Relaxed crystal structures

GeTeSe4 (R-3m), relaxed in r2SCAN+rVV10:
{"group": "R-3m", "cell": {"a": 3.734, "c": 40.752}, "sites": [["Ge", "3a", 0, 0, 0], ["Te", "3b", 0, 0, 0.5], ["Se", "6c", 0, 0, 0.2097], ["Se", "6c", 0, 0, 0.2975]]}

GeTeSe4 (Cmcm), relaxed in r2SCAN+rVV10:
{"group": "Cmcm", "cell": {"a": 7.498, "b": 10.937, "c": 7.856}, "sites": [["Te", "4a", 0, 0, 0], ["Ge", "4c", 0, 0.3443, 0.25], ["Se", "8f", 0, 0.2544, -0.0153], ["Se", "8g", 0.2252, 0.5104, 0.25]]}

GeTeSe4 (P21/c), relaxed in r2SCAN+rVV10:
{"group": "P2_1/c", "cell": {"a": 6.791, "b": 18.18, "c": 6.426, "beta": 109.48}, "sites": [["Ge", "4e", 0.5589, 0.199, 0.6127], ["Se", "4e", 0.3897, 0.0979, 0.7147], ["Se", "4e", 0.9309, 0.1884, 0.7558], ["Se", "4e", 0.4381, 0.1898, 0.2238], ["Te", "4e", 0.9378, 0.1043, 1.0779], ["Se", "4e", 0.6842, 0.0146, 0.8261]]}

GeTeSe4 (P1), relaxed in r2SCAN+rVV10:
{"group": "P1", "cell": {"a": 6.471, "b": 6.563, "c": 18.435, "alpha": 95.19, "beta": 84.4, "gamma": 74.89}, "sites": [["Ge", "1a", 0, 0, 0], ["Se", "1a", 0.1277, 0.6256, -0.0025], ["Se", "1a", 0.6242, 0.1547, -0.0007], ["Ge", "1a", 0.5433, 0.9816, 0.8917], ["Se", "1a", 0.6735, 0.6127, 0.8997], ["Se", "1a", 0.1634, 0.1099, 0.8942], ["Ge", "1a", 0.583, 0.447, 0.7915], ["Se", "1a", 0.7123, 0.0715, 0.7828], ["Se", "1a", 0.2052, 0.5702, 0.7911], ["Ge", "1a", 0.1199, 0.3846, 0.6856], ["Se", "1a", 0.2228, 0.0088, 0.6844], ["Se", "1a", 0.7469, 0.5545, 0.6861], ["Se", "1a", 0.013, 0.1739, 0.1194], ["Te", "1a", 0.1866, 0.6046, 0.1328], ["Se", "1a", 0.3302, 0.9302, 0.1429], ["Se", "1a", 0.2449, 0.4763, 0.5697], ["Te", "1a", 0.4176, 0.9042, 0.5511], ["Se", "1a", 0.5793, 0.2138, 0.5583], ["Se", "1a", 0.9736, 0.7612, 0.3002], ["Se", "1a", 0.4585, 0.2768, 0.2933], ["Te", "1a", 1.0385, 0.3705, 0.3405], ["Te", "1a", 0.5015, -0.1548, 0.3534], ["Se", "1a", 0.5671, 0.4599, 0.3935], ["Se", "1a", 0.0816, -0.0599, 0.4035]]}

GeTeSe4 (Cm), relaxed in r2SCAN+rVV10:
{"group": "Cm", "cell": {"a": 13.703, "b": 3.784, "c": 8.886, "beta": 130.05}, "sites": [["Ge", "2a", 0, 0, 0], ["Te", "2a", 0.4484, 0, 0.5453], ["Se", "2a", 0.0291, 0, 0.4184], ["Se", "2a", 0.6425, 0, 0.1427], ["Se", "2a", 0.8476, 0, 0.6524], ["Se", "2a", 0.8614, 0, 0.0725]]}

GeTeSe4 (P1), relaxed in r2SCAN+rVV10:
{"group": "P1", "cell": {"a": 6.559, "b": 6.573, "c": 50.019, "alpha": 90.68, "beta": 91.22, "gamma": 76.24}, "sites": [["Ge", "1a", 0, 0, 0], ["Se", "1a", 0.134, 0.632, -0.0014], ["Se", "1a", 0.63, 0.1456, 0.0003], ["Ge", "1a", 0.4951, 0.0183, 0.961], ["Se", "1a", 0.6329, 0.6497, 0.9619], ["Se", "1a", 0.1241, 0.1459, 0.9619], ["Ge", "1a", 0.4966, 0.5176, 0.9227], ["Se", "1a", 0.6154, 0.1464, 0.9215], ["Se", "1a", 0.1251, 0.6446, 0.9237], ["Ge", "1a", 0.9895, 0.5174, 0.8839], ["Se", "1a", 0.1145, 0.1461, 0.8844], ["Se", "1a", 0.6179, 0.641, 0.8829], ["Ge", "1a", 0.9832, 0.0153, 0.8448], ["Se", "1a", 0.1103, 0.6442, 0.8444], ["Se", "1a", 0.6115, 0.1397, 0.8452], ["Ge", "1a", 0.4776, 0.0121, 0.8055], ["Se", "1a", 0.6031, 0.6411, 0.8062], ["Se", "1a", 0.1057, 0.1375, 0.805], ["Ge", "1a", 0.4716, 0.51, 0.7666], ["Se", "1a", 0.597, 0.1389, 0.7659], ["Se", "1a", 0.0999, 0.6349, 0.7672], ["Ge", "1a", 0.9657, 0.5084, 0.7275], ["Se", "1a", 0.0924, 0.1372, 0.7279], ["Se", "1a", 0.5938, 0.633, 0.7269], ["Ge", "1a", 0.9614, 0.0057, 0.6882], ["Se", "1a", 0.086, 0.6345, 0.6879], ["Se", "1a", 0.5899, 0.1323, 0.6886], ["Ge", "1a", 0.4571, 0.0013, 0.6491], ["Se", "1a", 0.5771, 0.6307, 0.6511], ["Se", "1a", 0.0848, 0.127, 0.6484], ["Ge", "1a", 0.4499, 0.4979, 0.6113], ["Se", "1a", 0.5766, 0.1281, 0.6092], ["Se", "1a", 0.0794, 0.62, 0.6103], ["Ge", "1a", 0.9416, 0.4665, 0.5727], ["Se", "1a", 0.0378, 0.093, 0.5741], ["Se", "1a", 0.5788, 0.6395, 0.5734], ["Se", "1a", 0.021, 0.5851, 0.5299], ["Te", "1a", 0.1916, 0.0221, 0.527], ["Se", "1a", 0.3479, 0.3366, 0.5284], ["Se", "1a", 0.0556, 0.1363, 0.0437], ["Te", "1a", 0.2316, 0.5652, 0.0485], ["Se", "1a", 0.3733, 0.8926, 0.0536], ["Se", "1a", 0.6222, 0.1278, 0.1072], ["Se", "1a", 0.1253, 0.6317, 0.1091], ["Te", "1a", 0.6551, 0.748, 0.1262], ["Te", "1a", 0.1555, 0.2474, 0.1262], ["Se", "1a", 0.2825, 0.7845, 0.146], ["Se", "1a", 0.7737, 0.2822, 0.1437], ["Se", "1a", 0.8617, 0.8647, 0.1893], ["Se", "1a", 0.3616, 0.3636, 0.1895], ["Te", "1a", 0.8949, 0.4842, 0.2076], ["Te", "1a", 0.395, -0.0153, 0.2082], ["Se", "1a", 0.5164, 0.5163, 0.2261], ["Se", "1a", 0.0154, 0.0166, 0.2263], ["Se", "1a", 0.6012, 0.1, 0.271], ["Se", "1a", 0.1015, 0.5995, 0.2709], ["Te", "1a", 0.6346, 0.7201, 0.2893], ["Te", "1a", 0.1345, 0.2199, 0.2894], ["Se", "1a", 0.2557, 0.752, 0.3077], ["Se", "1a", 0.7557, 0.2523, 0.3078], ["Se", "1a", 0.8416, 0.8349, 0.3525], ["Se", "1a", 0.3419, 0.335, 0.3526], ["Te", "1a", 0.8751, 0.4549, 0.3709], ["Te", "1a", 0.3754, 0.9551, 0.371], ["Se", "1a", 0.496, 0.4875, 0.3893], ["Se", "1a", -0.0044, -0.0125, 0.3893], ["Se", "1a", 0.5816, 0.07, 0.4344], ["Se", "1a", 0.0783, 0.5677, 0.4333], ["Te", "1a", 0.6188, 0.6884, 0.4523], ["Te", "1a", 0.1153, 0.1875, 0.4518], ["Se", "1a", 0.2366, 0.7199, 0.4694], ["Se", "1a", 0.7399, 0.215, 0.4711]]}

GeSe2 (P42/nmc), no spin, relaxed in r2SCAN+rVV10:
{"group": "P4_2/nmc", "origin": 1, "cell": {"a": 3.677, "c": 11.349}, "sites": [["Ge", "2a", 0, 0, 0], ["Se", "4d", 0, 0.5, 0.1335]]}

GeTeSe4 (C2/m), relaxed in r2SCAN+rVV10:
{"group": "C2/m", "cell": {"a": 14.028, "b": 3.809, "c": 17.615, "beta": 135.21}, "sites": [["Te", "2a", 0, 0, 0], ["Te", "2c", 0, 0, 0.5], ["Ge", "4i", 0.4756, 0, 0.7865], ["Se", "4i", 0.8235, 0, 0.7032], ["Se", "4i", 0.6254, 0, 0.9787], ["Se", "4i", 0.6155, 0, 0.7567], ["Se", "4i", 0.4237, 0, 0.5662]]}

GeTeSe4 (P21/m), relaxed in r2SCAN+rVV10:
{"group": "P2_1/m", "cell": {"a": 8.803, "b": 3.8, "c": 10.129, "beta": 99.09}, "sites": [["Ge", "2e", 0.8697, 0.25, 0.217], ["Se", "2e", 0.8451, 0.75, 0.0672], ["Se", "2e", 0.1023, 0.25, 0.373], ["Te", "2e", 0.2847, 0.75, 0.2612], ["Se", "2e", 0.4721, 0.25, 0.1679], ["Se", "2e", 0.675, 0.25, 0.3531]]}

GeTeSe4 (P21/m), relaxed in r2SCAN+rVV10:
{"group": "P2_1/m", "cell": {"a": 8.882, "b": 3.804, "c": 11.023, "beta": 117.35}, "sites": [["Ge", "2e", 0.9533, 0.25, 0.2137], ["Se", "2e", 0.8642, 0.75, 0.0611], ["Se", "2e", 0.2456, 0.25, 0.3753], ["Te", "2e", 0.3914, 0.75, 0.2703], ["Se", "2e", 0.5457, 0.25, 0.1793], ["Se", "2e", 0.8271, 0.25, 0.3617]]}

GeTeSe4 (P21/m), relaxed in r2SCAN+rVV10:
{"group": "P2_1/m", "cell": {"a": 10.965, "b": 3.773, "c": 47.479, "beta": 93.83}, "sites": [["Se", "2e", 0.0911, 0.25, 0.027], ["Se", "2e", 0.4246, 0.25, 0.027], ["Se", "2e", 0.7578, 0.25, 0.0271], ["Ge", "2e", 0.1003, 0.75, 0.0584], ["Ge", "2e", 0.4336, 0.75, 0.0584], ["Ge", "2e", 0.767, 0.75, 0.0586], ["Se", "2e", 0.2761, 0.75, 0.0905], ["Se", "2e", 0.6094, 0.75, 0.0906], ["Se", "2e", 0.9432, 0.75, 0.0906], ["Se", "2e", 0.1268, 0.25, 0.1463], ["Se", "2e", 0.4578, 0.25, 0.1462], ["Se", "2e", 0.7923, 0.25, 0.1459], ["Ge", "2e", 0.302, 0.25, 0.1787], ["Ge", "2e", 0.6346, 0.25, 0.178], ["Ge", "2e", 0.9682, 0.25, 0.178], ["Se", "2e", 0.3104, 0.75, 0.2103], ["Se", "2e", 0.6453, 0.75, 0.2095], ["Se", "2e", 0.9761, 0.75, 0.2095], ["Se", "2e", 0.1643, 0.25, 0.2706], ["Se", "2e", 0.6694, 0.25, 0.2726], ["Te", "2e", -0.0034, 0.75, 0.2905], ["Te", "2e", 0.4965, 0.75, 0.2897], ["Se", "2e", 0.3261, 0.25, 0.307], ["Se", "2e", 0.8302, 0.25, 0.3096], ["Se", "2e", 0.1676, 0.75, 0.3553], ["Se", "2e", 0.6653, 0.75, 0.3549], ["Te", "2e", -0.0024, 0.25, 0.3736], ["Te", "2e", 0.4965, 0.25, 0.3737], ["Se", "2e", 0.3284, 0.75, 0.3925], ["Se", "2e", 0.8274, 0.75, 0.3917], ["Se", "2e", 0.1682, 0.25, 0.4394], ["Se", "2e", 0.6685, 0.25, 0.4395], ["Te", "2e", -0.0011, 0.75, 0.4579], ["Te", "2e", 0.4993, 0.75, 0.458], ["Se", "2e", 0.3299, 0.25, 0.4764], ["Se", "2e", 0.8299, 0.25, 0.4764]]}

GeTeSe4 (P21/c), relaxed in r2SCAN+rVV10:
{"group": "P2_1/c", "cell": {"a": 12.598, "b": 8.074, "c": 6.622, "beta": 97.17}, "sites": [["Ge", "4e", 0.0698, 0.1407, 0.1022], ["Te", "4e", 0.4929, 0.6233, 0.2571], ["Se", "4e", 0.1194, 0.6171, 0.467], ["Se", "4e", 0.1412, 0.1231, 0.4529], ["Se", "4e", 0.3657, 0.1095, 0.8745], ["Se", "4e", 0.3665, 0.6355, 0.8839]]}

TeSe2 (P-3m1), no spin, relaxed in r2SCAN+rVV10:
{"group": "P-3m1", "cell": {"a": 3.944, "c": 6.105}, "sites": [["Te", "1a", 0, 0, 0], ["Se", "2d", "1/3", "2/3", 0.2728]]}
